Relaxed point defects in Ni4Ga3Ge4 (R-3)

Each is one defect in a periodic cell, named by the atoms that it adds and removes. Nearby atoms may have rearranged, and its site needn't be the most stable one. Unless it was free, the lattice is the bulk crystal's, which may come from another functional.

One interstitial H atom (Ga6Ge8HNi8), relaxed in r2SCAN with the lattice free:
23
Lattice="5.3203 2.9779 3.2261 -5.3859 3.0545 3.2604 0.0337 -6.1466 3.3503" pbc="T T T"
Ge 0.078 -0.011 2.379
H -1.982 0.336 2.501
Ni -1.615 1.637 3.118
Ni 2.282 0.463 3.202
Ni 0.006 -6.074 3.344
Ni -0.659 -2.134 3.259
Ge -1.508 -4.253 4.026
Ga 0.691 2.226 4.027
Ge -3.022 3.444 4.007
Ga 1.654 -1.782 4.115
Ge 4.519 0.807 4.054
Ga -2.383 -0.592 4.167
Ni -0.009 -0.042 4.919
Ga 2.33 0.476 5.709
Ga -1.668 1.718 5.684
Ge 1.348 4.301 5.672
Ge 3.011 -3.502 5.79
Ga -0.722 -2.323 5.771
Ge -4.565 -0.84 5.773
Ni 1.526 -1.729 6.609
Ni -2.275 -0.522 6.618
Ni 0.643 2.123 6.551
Ge -0.039 -0.043 7.415
